Relaxed surfaces of HfTi3N4 (Cmmm)

Miller indices refer to the conventional cell with roughly a = 6.1 Å, b = 8.6 Å, c = 3.1 Å. A slab's termination, or an adsorbate's site, needn't be the most stable one. Unless it was free, the lattice is the bulk crystal's, which may come from another functional.

A (201) slab with OH added as an adsorbate (1 H, 4 Hf, 16 N, 1 O and 12 Ti atoms), relaxed in r2SCAN with the first 16 atoms held:
34
Lattice="6.106 0 0 0.0064 6.106 0 0 0 21.5416" pbc="T T F"
N 3.082 3.079 6.229
N 6.099 6.093 6.227
Hf 1.538 1.537 6.305
N 6.091 3.078 6.275
N 3.085 6.088 6.275
Ti 4.563 1.564 6.445
Ti 1.569 4.561 6.445
Ti 4.569 4.564 6.423
N 1.552 1.551 8.39
N 4.557 1.554 8.426
Ti 3.061 3.058 8.448
N 1.559 4.555 8.426
N 4.562 4.558 8.391
Hf 0.001 0.001 8.469
Ti 3.056 0.002 8.505
Ti 0.005 3.056 8.505
N 3.021 0.021 10.613
Ti 1.561 1.559 10.58
Ti 4.526 1.559 10.552
N 0.024 3.021 10.613
Ti 1.564 4.524 10.553
Hf 4.552 4.547 10.584
N 0.02 0.02 10.668
N 3.029 3.026 10.668
Ti 0.011 0.012 12.596
Ti 3.017 0.036 12.584
Ti 0.038 3.016 12.584
N 4.607 1.509 12.721
N 1.514 4.604 12.721
N 1.51 1.509 12.752
N 4.614 4.61 12.784
Hf 3.069 3.067 13.119
O 3.056 3.054 15.055
H 2.792 2.867 15.949

A (201) slab (4 Hf, 16 N and 12 Ti atoms), relaxed in r2SCAN with the first 16 atoms held:
32
Lattice="6.106 0 0 0.0064 6.106 0 0 0 21.5416" pbc="T T F"
N 3.082 3.079 6.229
N 6.099 6.093 6.227
Hf 1.538 1.537 6.305
N 6.091 3.078 6.275
N 3.085 6.088 6.275
Ti 4.563 1.564 6.445
Ti 1.569 4.561 6.445
Ti 4.569 4.564 6.423
N 1.552 1.551 8.39
N 4.557 1.554 8.426
Ti 3.061 3.058 8.448
N 1.559 4.555 8.426
N 4.562 4.558 8.391
Hf 0.001 0.001 8.469
Ti 3.056 0.002 8.505
Ti 0.005 3.056 8.505
Ti 4.575 1.515 10.544
Ti 1.52 4.573 10.545
N 3.02 0.018 10.621
Ti 1.516 1.514 10.601
N 0.021 3.02 10.621
Hf 4.577 4.573 10.575
N 0.016 0.016 10.654
N 3.026 3.023 10.66
Ti 0.01 0.01 12.62
Ti 3.011 0.015 12.602
Ti 0.017 3.01 12.602
Hf 3.039 3.036 12.741
N 1.496 1.495 12.816
N 4.596 1.498 12.768
N 1.503 4.594 12.768
N 4.59 4.586 12.814

A (201) slab (4 Hf, 16 N and 12 Ti atoms), relaxed in HSE06+D4 with the first 16 atoms held:
32
Lattice="6.106 0 0 0.0064 6.106 0 0 0 21.5416" pbc="T T F"
N 3.082 3.079 6.229
N 6.099 6.093 6.227
Hf 1.538 1.537 6.305
N 6.091 3.078 6.275
N 3.085 6.088 6.275
Ti 4.563 1.564 6.445
Ti 1.569 4.561 6.445
Ti 4.569 4.564 6.423
N 1.552 1.551 8.39
N 4.557 1.554 8.426
Ti 3.061 3.058 8.448
N 1.559 4.555 8.426
N 4.562 4.558 8.391
Hf 0.001 0.001 8.469
Ti 3.056 0.002 8.505
Ti 0.005 3.056 8.505
Ti 1.519 1.517 10.531
Ti 4.554 1.53 10.453
Ti 1.535 4.552 10.453
Hf 4.579 4.574 10.535
N 0.019 0.019 10.635
N 3.015 0.02 10.585
N 0.023 3.015 10.585
N 3.024 3.021 10.61
Ti 0.01 0.01 12.545
Ti 2.993 0.02 12.509
Ti 0.023 2.993 12.509
N 1.492 1.49 12.748
N 4.596 1.493 12.686
Hf 3.043 3.04 12.675
N 1.498 4.595 12.686
N 4.595 4.59 12.765

A (201) slab with H added as an adsorbate (1 H, 4 Hf, 16 N and 12 Ti atoms), relaxed in HSE06+D4 with the first 16 atoms held:
33
Lattice="6.106 0 0 0.0064 6.106 0 0 0 21.5416" pbc="T T F"
N 3.082 3.079 6.229
N 6.099 6.093 6.227
Hf 1.538 1.537 6.305
N 6.091 3.078 6.275
N 3.085 6.088 6.275
Ti 4.563 1.564 6.445
Ti 1.569 4.561 6.445
Ti 4.569 4.564 6.423
N 1.552 1.551 8.39
N 4.557 1.554 8.426
Ti 3.061 3.058 8.448
N 1.559 4.555 8.426
N 4.562 4.558 8.391
Hf 0.001 0.001 8.469
Ti 3.056 0.002 8.505
Ti 0.005 3.056 8.505
Ti 1.574 1.572 10.524
Ti 4.498 1.575 10.495
Ti 1.58 4.497 10.495
Hf 4.546 4.541 10.54
N 3.013 0.019 10.58
N 0.023 3.013 10.58
N 3.024 3.02 10.613
N 0.019 0.019 10.658
Ti 0.001 0.001 12.54
Ti 2.991 0.046 12.518
Ti 0.049 2.991 12.518
N 1.505 1.503 12.694
N 4.605 1.507 12.656
N 1.513 4.603 12.656
N 4.616 4.611 12.735
Hf 3.079 3.076 12.991
H 3.037 3.034 14.864

A (201) slab with OH added as an adsorbate (1 H, 4 Hf, 16 N, 1 O and 12 Ti atoms), relaxed in HSE06+D4 with the first 16 atoms held:
34
Lattice="6.106 0 0 0.0064 6.106 0 0 0 21.5416" pbc="T T F"
N 3.082 3.079 6.229
N 6.099 6.093 6.227
Hf 1.538 1.537 6.305
N 6.091 3.078 6.275
N 3.085 6.088 6.275
Ti 4.563 1.564 6.445
Ti 1.569 4.561 6.445
Ti 4.569 4.564 6.423
N 1.552 1.551 8.39
N 4.557 1.554 8.426
Ti 3.061 3.058 8.448
N 1.559 4.555 8.426
N 4.562 4.558 8.391
Hf 0.001 0.001 8.469
Ti 3.056 0.002 8.505
Ti 0.005 3.056 8.505
Ti 1.575 1.573 10.521
Ti 4.501 1.574 10.496
Ti 1.579 4.499 10.496
Hf 4.544 4.539 10.538
N 3.013 0.019 10.574
N 0.022 3.013 10.574
N 3.024 3.021 10.644
N 0.02 0.019 10.654
Ti 0.002 0.002 12.533
Ti 2.995 0.044 12.504
Ti 0.047 2.995 12.504
N 1.502 1.5 12.687
N 4.608 1.504 12.655
N 1.509 4.607 12.655
N 4.622 4.617 12.731
Hf 3.076 3.073 13.053
O 3.043 3.044 14.983
H 2.822 2.917 15.896
